Relaxed structures from a DFT study of 4H-SiC (P63mc) with As on 0.781% of the C sites (3.8×10²⁰ cm⁻³); periodic array of neutral dopants, site beside 4 Si (hexagonal), at the undoped r2SCAN lattice

They can include metastable forms, forms that only their symmetry keeps from distorting, and reference structures, such as a clean host or a free molecule. Many lattices were held, and may come from another functional.

A doped cell (1 As, 127 C and 128 Si atoms), relaxed in r2SCAN on the undoped crystal's lattice:
256
Lattice="12.3113 0 0 -6.1556 10.6619 0 0 0 20.1545" pbc="T T T"
Si 0.002 0.001 0.009
Si 9.231 0.001 0.009
Si -1.539 2.668 0.006
Si 1.541 2.671 0.015
Si 4.617 2.665 0.011
Si 7.693 2.671 0.015
Si -3.077 5.331 0.003
Si -0.001 5.331 0.003
Si 3.074 5.327 0.015
Si 6.159 5.327 0.015
Si -4.615 7.995 0.006
Si -1.539 7.996 0.003
Si 1.537 7.995 0.006
Si 4.617 7.994 0.009
Si -3.073 10.661 0.015
Si -0.005 10.661 0.015
C 0 0 1.893
C 9.233 0 1.893
C -1.539 2.666 1.891
C 1.539 2.668 1.897
C 4.617 2.665 1.895
C 7.695 2.668 1.897
C -3.077 5.331 1.889
C -0.001 5.331 1.889
C 3.076 5.33 1.897
C 6.158 5.33 1.897
C -4.616 7.996 1.891
C -1.539 7.996 1.889
C 1.538 7.996 1.891
C 4.617 7.996 1.893
C -3.076 10.66 1.897
C -0.002 10.66 1.897
Si 0 1.778 2.522
Si 3.078 1.777 2.524
Si 6.156 1.777 2.524
Si 9.234 1.778 2.522
Si -1.539 4.444 2.521
Si 1.536 4.444 2.525
Si 4.617 4.442 2.524
Si 7.697 4.444 2.525
Si -3.077 7.107 2.521
Si -0.001 7.107 2.521
Si 3.077 7.108 2.522
Si 6.157 7.108 2.522
Si -4.616 9.773 2.522
Si -1.539 9.771 2.525
Si 1.538 9.773 2.522
Si 4.617 9.773 2.522
C 0 1.778 4.413
C 3.078 1.777 4.416
C 6.156 1.777 4.416
C 9.234 1.778 4.413
C -1.539 4.444 4.413
C 1.537 4.444 4.415
C 4.617 4.443 4.416
C 7.697 4.444 4.415
C -3.077 7.107 4.413
C -0.001 7.107 4.413
C 3.077 7.108 4.413
C 6.156 7.108 4.413
C -4.616 9.773 4.413
C -1.539 9.771 4.415
C 1.539 9.773 4.413
C 4.617 9.773 4.413
Si 0 0 5.033
Si 9.233 0 5.033
Si -1.539 2.667 5.035
Si 1.538 2.667 5.035
Si 4.617 2.665 5.037
Si 7.695 2.667 5.035
Si -3.077 5.332 5.038
Si -0.001 5.332 5.038
Si 3.076 5.331 5.035
Si 6.158 5.331 5.035
Si -4.615 7.995 5.035
Si -1.539 7.995 5.038
Si 1.537 7.995 5.035
Si 4.617 7.996 5.033
Si -3.077 10.66 5.035
Si -0.001 10.66 5.035
C 0.002 0.001 6.919
C 9.232 0.001 6.919
C -1.539 2.668 6.921
C 1.539 2.669 6.92
C 4.617 2.665 6.924
C 7.695 2.669 6.92
C -3.077 5.331 6.927
C -0.001 5.331 6.927
C 3.075 5.33 6.92
C 6.159 5.33 6.92
C -4.614 7.995 6.921
C -1.539 7.996 6.927
C 1.536 7.995 6.921
C 4.617 7.994 6.919
C -3.075 10.66 6.92
C -0.003 10.66 6.92
Si 1.546 0.892 7.54
Si 7.688 0.892 7.54
Si 10.772 0.892 7.542
Si 4.617 6.212 7.54
Si 3.075 8.883 7.542
Si 6.159 8.883 7.542
Si 4.617 0.889 7.551
Si 0 3.555 7.554
Si 3.078 3.554 7.551
Si 6.156 3.554 7.551
Si 9.234 3.555 7.554
Si -1.539 6.219 7.558
Si 1.538 6.219 7.554
Si 7.695 6.219 7.554
Si -3.077 8.884 7.554
Si 0 8.884 7.554
C 1.554 0.897 9.427
C 4.617 0.89 9.446
C 7.679 0.897 9.427
C 10.772 0.892 9.434
C 3.079 3.553 9.446
C 6.155 3.553 9.446
C 4.617 6.202 9.427
C 3.075 8.883 9.434
C 6.159 8.883 9.434
C 0 3.554 9.451
C 9.233 3.554 9.451
C -1.539 6.219 9.453
C 1.539 6.219 9.451
C 7.694 6.219 9.451
C -3.078 8.885 9.451
C 0 8.885 9.451
Si 0.022 0.013 10.02
Si 9.212 0.013 10.02
Si 4.617 7.971 10.02
Si 3.082 0.002 10.067
Si 6.151 0.002 10.067
Si -1.539 2.666 10.07
Si 1.543 2.668 10.067
Si 4.617 2.665 10.07
Si 7.691 2.668 10.067
Si -3.078 5.331 10.076
Si 0 5.331 10.076
Si 3.077 5.326 10.067
Si 6.156 5.326 10.067
Si -4.617 7.996 10.07
Si -1.539 7.997 10.076
Si 1.539 7.996 10.07
C 0.032 0.019 11.899
C 9.201 0.019 11.899
C 4.617 7.959 11.899
C 3.081 0.004 11.958
C 6.153 0.004 11.958
C 1.544 2.666 11.958
C 4.617 2.665 11.961
C 7.69 2.666 11.958
C 10.772 2.663 11.968
C -3.078 5.331 11.966
C 0 5.331 11.966
C 3.08 5.327 11.958
C 6.154 5.327 11.958
C -1.539 7.997 11.966
C 1.541 7.998 11.968
C 7.693 7.998 11.968
Si 4.617 9.773 12.281
Si 0.009 1.783 12.584
Si 3.081 1.779 12.594
Si 6.153 1.779 12.594
Si 9.224 1.783 12.584
Si -1.539 4.444 12.597
Si 1.54 4.442 12.591
Si 4.617 4.439 12.594
Si 7.693 4.442 12.591
Si -3.076 7.107 12.597
Si -0.002 7.107 12.597
Si 3.077 7.097 12.584
Si 6.156 7.097 12.584
Si -4.607 9.778 12.584
Si -1.539 9.775 12.591
Si 1.529 9.778 12.584
C 0.031 1.827 14.49
C 3.083 1.78 14.493
C 6.15 1.78 14.493
C 9.202 1.827 14.49
C -1.539 4.444 14.492
C 1.536 4.444 14.489
C 4.617 4.436 14.493
C 7.698 4.444 14.489
C -3.077 7.107 14.492
C -0.001 7.107 14.492
C 3.05 7.056 14.49
C 6.183 7.056 14.49
C -4.558 9.775 14.49
C -1.539 9.77 14.489
C 1.48 9.775 14.49
As 4.617 9.773 14.489
Si 3.115 0.005 15.124
Si 6.119 0.005 15.124
Si -1.539 2.675 15.124
Si 1.562 2.695 15.124
Si 4.617 2.665 15.123
Si 7.671 2.695 15.124
Si -3.076 5.332 15.119
Si -0.002 5.332 15.119
Si 3.064 5.296 15.124
Si 6.17 5.296 15.124
Si -4.608 7.992 15.124
Si -1.539 7.994 15.119
Si 1.531 7.992 15.124
Si 0.25 0.144 15.228
Si 8.984 0.144 15.228
Si 4.617 7.708 15.228
C 3.084 0.003 17.014
C 6.149 0.003 17.014
C -1.539 2.667 17.008
C 1.545 2.669 17.014
C 4.617 2.665 17.014
C 7.689 2.669 17.014
C -3.078 5.331 17.006
C 0.001 5.331 17.006
C 3.077 5.324 17.014
C 6.156 5.324 17.014
C -4.616 7.996 17.008
C -1.539 7.997 17.006
C 1.538 7.996 17.008
C 0.032 0.018 17.066
C 9.202 0.018 17.066
C 4.617 7.96 17.066
Si 0.004 3.557 17.642
Si 9.23 3.557 17.642
Si -1.539 6.219 17.636
Si 1.538 6.215 17.642
Si 7.695 6.215 17.642
Si -3.073 8.887 17.642
Si -0.005 8.887 17.642
Si 1.567 0.905 17.681
Si 4.617 0.89 17.651
Si 7.666 0.905 17.681
Si 10.772 0.9 17.653
Si 3.079 3.553 17.651
Si 6.155 3.553 17.651
Si 4.617 6.187 17.681
Si 3.068 8.879 17.653
Si 6.165 8.879 17.653
C 4.617 0.89 19.541
C 10.772 0.89 19.539
C 0.001 3.553 19.534
C 3.079 3.553 19.541
C 6.155 3.553 19.541
C 9.232 3.553 19.534
C -1.539 6.219 19.53
C 1.54 6.219 19.534
C 7.693 6.219 19.534
C -3.078 8.886 19.534
C 0 8.886 19.534
C 3.077 8.884 19.539
C 6.157 8.884 19.539
C 1.549 0.894 19.558
C 7.684 0.894 19.558
C 4.617 6.208 19.558

A doped cell (1 As, 127 C and 128 Si atoms), relaxed in r2SCAN on the undoped crystal's lattice:
256
Lattice="12.3113 0 0 -6.1556 10.6619 0 0 0 20.1545" pbc="T T T"
Si 0 0 0.002
Si 3.079 0 0.002
Si 6.156 0 0.004
Si 9.233 0 0.002
Si -1.539 2.666 0.002
Si 1.539 2.666 0.002
Si 4.618 2.666 0.005
Si 7.693 2.666 0.005
Si -3.078 5.331 0.004
Si 0 5.332 0.002
Si 3.078 5.331 0.004
Si 6.156 5.329 0.005
Si -4.617 7.996 0.002
Si -1.538 7.996 0.002
Si 1.538 7.996 0.002
Si 4.617 7.996 0.002
C 0 0 1.887
C 3.078 0 1.888
C 6.156 0 1.889
C 9.233 0 1.888
C -1.539 2.666 1.888
C 1.539 2.666 1.888
C 4.618 2.666 1.891
C 7.694 2.666 1.891
C -3.078 5.331 1.889
C 0 5.332 1.887
C 3.078 5.331 1.889
C 6.156 5.33 1.891
C -4.617 7.996 1.888
C -1.538 7.996 1.887
C 1.538 7.996 1.887
C 4.617 7.996 1.888
Si 0 1.777 2.515
Si 3.079 1.778 2.516
Si 6.156 1.777 2.52
Si 9.232 1.778 2.516
Si -1.539 4.444 2.516
Si 1.539 4.444 2.516
Si 4.617 4.443 2.52
Si 7.695 4.443 2.52
Si -3.076 7.107 2.516
Si 0 7.108 2.518
Si 3.076 7.107 2.516
Si 6.156 7.107 2.516
Si -4.616 9.773 2.515
Si -1.538 9.772 2.516
Si 1.538 9.772 2.516
Si 4.616 9.773 2.515
C 0 1.778 4.408
C 3.079 1.777 4.409
C 6.156 1.776 4.413
C 9.233 1.777 4.409
C -1.538 4.446 4.407
C 1.538 4.446 4.407
C 4.616 4.443 4.413
C 7.695 4.443 4.413
C -3.074 7.107 4.407
C 0 7.108 4.412
C 3.074 7.107 4.407
C 6.156 7.107 4.409
C -4.616 9.773 4.408
C -1.536 9.771 4.407
C 1.536 9.771 4.407
C 4.616 9.773 4.408
Si 0 0 5.023
Si 6.156 -0.001 5.033
Si -1.54 2.671 5.022
Si 1.54 2.671 5.022
Si 4.617 2.666 5.035
Si 7.694 2.666 5.035
Si -3.077 5.331 5.033
Si 0 5.332 5.034
Si 3.077 5.331 5.033
Si 6.156 5.331 5.035
Si -4.612 7.993 5.022
Si -1.538 7.996 5.034
Si 1.538 7.996 5.034
Si 4.612 7.993 5.022
Si -3.072 10.66 5.022
Si 3.072 10.66 5.022
C 0 0 6.921
C -1.541 2.678 6.906
C 1.541 2.678 6.906
C 4.617 2.666 6.923
C 7.694 2.666 6.923
C -3.076 5.332 6.922
C 0 5.332 6.924
C 3.076 5.332 6.922
C 6.156 5.33 6.923
C -4.607 7.989 6.906
C -1.538 7.996 6.924
C 1.538 7.996 6.924
C 4.607 7.989 6.906
C -3.066 10.657 6.906
C 0 10.66 6.922
C 3.066 10.657 6.906
Si 1.567 0.905 7.503
Si 4.621 0.889 7.55
Si 7.69 0.889 7.55
Si 10.744 0.905 7.503
Si 0 3.556 7.546
Si 3.08 3.557 7.55
Si 9.231 3.557 7.55
Si 4.615 6.216 7.55
Si 7.696 6.216 7.55
Si -3.076 8.884 7.546
Si 3.076 8.884 7.546
Si 6.156 8.853 7.503
Si 6.156 3.554 7.556
Si -1.539 6.219 7.555
Si 1.539 6.219 7.555
Si 0 8.885 7.555
C 1.574 0.909 9.389
C 4.619 0.889 9.447
C 7.692 0.889 9.447
C 10.737 0.909 9.389
C 0 3.555 9.447
C 3.08 3.556 9.447
C 9.232 3.556 9.447
C 4.616 6.217 9.447
C 7.696 6.217 9.447
C 6.156 8.844 9.389
C -3.077 8.884 9.447
C 3.077 8.884 9.447
C 6.156 3.554 9.453
C -1.539 6.219 9.452
C 1.539 6.219 9.452
C 0 8.885 9.452
Si 0 0 9.735
Si 6.156 0 10.073
Si -1.542 2.676 10.066
Si 1.542 2.676 10.066
Si 4.616 2.665 10.076
Si 7.695 2.665 10.076
Si -3.078 5.331 10.073
Si 0 5.335 10.077
Si 3.078 5.331 10.073
Si 6.156 5.332 10.076
Si -4.609 7.988 10.066
Si -1.535 7.994 10.077
Si 1.535 7.994 10.077
Si 4.609 7.988 10.066
Si -3.067 10.659 10.066
Si 3.067 10.659 10.066
As 0 0 11.937
C 3.137 0.002 11.965
C 6.156 0.006 11.962
C 9.175 0.002 11.965
C 1.57 2.715 11.965
C 4.618 2.666 11.967
C 7.693 2.666 11.967
C 10.741 2.715 11.965
C 0 5.334 11.969
C 3.083 5.328 11.962
C 6.156 5.329 11.967
C 9.229 5.328 11.962
C 4.589 7.944 11.965
C 7.722 7.944 11.965
C -1.536 7.995 11.969
C 1.536 7.995 11.969
Si 3.087 1.782 12.609
Si 6.156 1.781 12.6
Si 9.224 1.782 12.609
Si 4.62 4.44 12.6
Si 7.691 4.44 12.6
Si -1.557 4.474 12.601
Si 1.557 4.474 12.601
Si -3.059 7.077 12.601
Si 0 7.108 12.598
Si 3.059 7.077 12.601
Si 6.156 7.097 12.609
Si -1.503 9.773 12.601
Si 1.503 9.773 12.601
Si 0 2.061 12.699
Si -4.371 9.631 12.699
Si 4.371 9.631 12.699
C 0 1.816 14.546
C 3.076 1.776 14.504
C 6.156 1.777 14.496
C 9.236 1.776 14.504
C -1.542 4.448 14.498
C 1.542 4.448 14.498
C 4.617 4.443 14.496
C 7.695 4.443 14.496
C -3.075 7.102 14.498
C 0 7.108 14.493
C 3.075 7.102 14.498
C 6.156 7.11 14.504
C -4.583 9.754 14.546
C -1.533 9.774 14.498
C 1.533 9.774 14.498
C 4.583 9.754 14.546
Si 0 0 15.114
Si 6.156 0.003 15.128
Si 4.619 2.667 15.124
Si 7.692 2.667 15.124
Si 0 5.334 15.123
Si 3.08 5.33 15.128
Si 6.156 5.328 15.124
Si 9.231 5.33 15.128
Si -1.536 7.995 15.123
Si 1.536 7.995 15.123
Si 3.099 0.004 15.15
Si 9.212 0.004 15.15
Si 1.553 2.682 15.15
Si 10.758 2.682 15.15
Si 4.61 7.976 15.15
Si 7.701 7.976 15.15
C 0 0 17.001
C 3.085 0.003 17.024
C 6.156 0.002 17.013
C 9.227 0.003 17.024
C 1.545 2.67 17.024
C 4.618 2.666 17.011
C 7.693 2.666 17.011
C 10.767 2.67 17.024
C 0 5.331 17.009
C 3.079 5.33 17.013
C 6.156 5.33 17.011
C 9.232 5.33 17.013
C -1.539 7.996 17.009
C 1.539 7.996 17.009
C 4.616 7.989 17.024
C 7.696 7.989 17.024
Si 1.54 0.889 17.643
Si 4.621 0.892 17.649
Si 7.69 0.892 17.649
Si 10.771 0.889 17.643
Si 0 3.557 17.646
Si 3.083 3.556 17.649
Si 6.156 3.554 17.642
Si 9.228 3.556 17.649
Si -1.539 6.219 17.641
Si 1.539 6.219 17.641
Si 4.618 6.214 17.649
Si 7.694 6.214 17.649
Si -3.075 8.883 17.646
Si 0 8.885 17.641
Si 3.075 8.883 17.646
Si 6.156 8.883 17.643
C 1.538 0.888 19.533
C 4.618 0.891 19.538
C 7.693 0.891 19.538
C 10.773 0.888 19.533
C 0 3.555 19.535
C 3.08 3.554 19.538
C 6.156 3.554 19.534
C 9.231 3.554 19.538
C -1.539 6.219 19.532
C 1.539 6.219 19.532
C 4.618 6.217 19.538
C 7.694 6.217 19.538
C -3.077 8.884 19.535
C 0 8.885 19.532
C 3.077 8.884 19.535
C 6.156 8.886 19.533
